Relaxed crystal structures

LiPdAl2 (Fm-3m), relaxed in PBEsol:
{"group": "Fm-3m", "cell": {"a": 6.047}, "sites": [["Li", "4a", 0, 0, 0], ["Pd", "4b", 0.5, 0.5, 0.5], ["Al", "8c", 0.25, 0.25, 0.25]]}
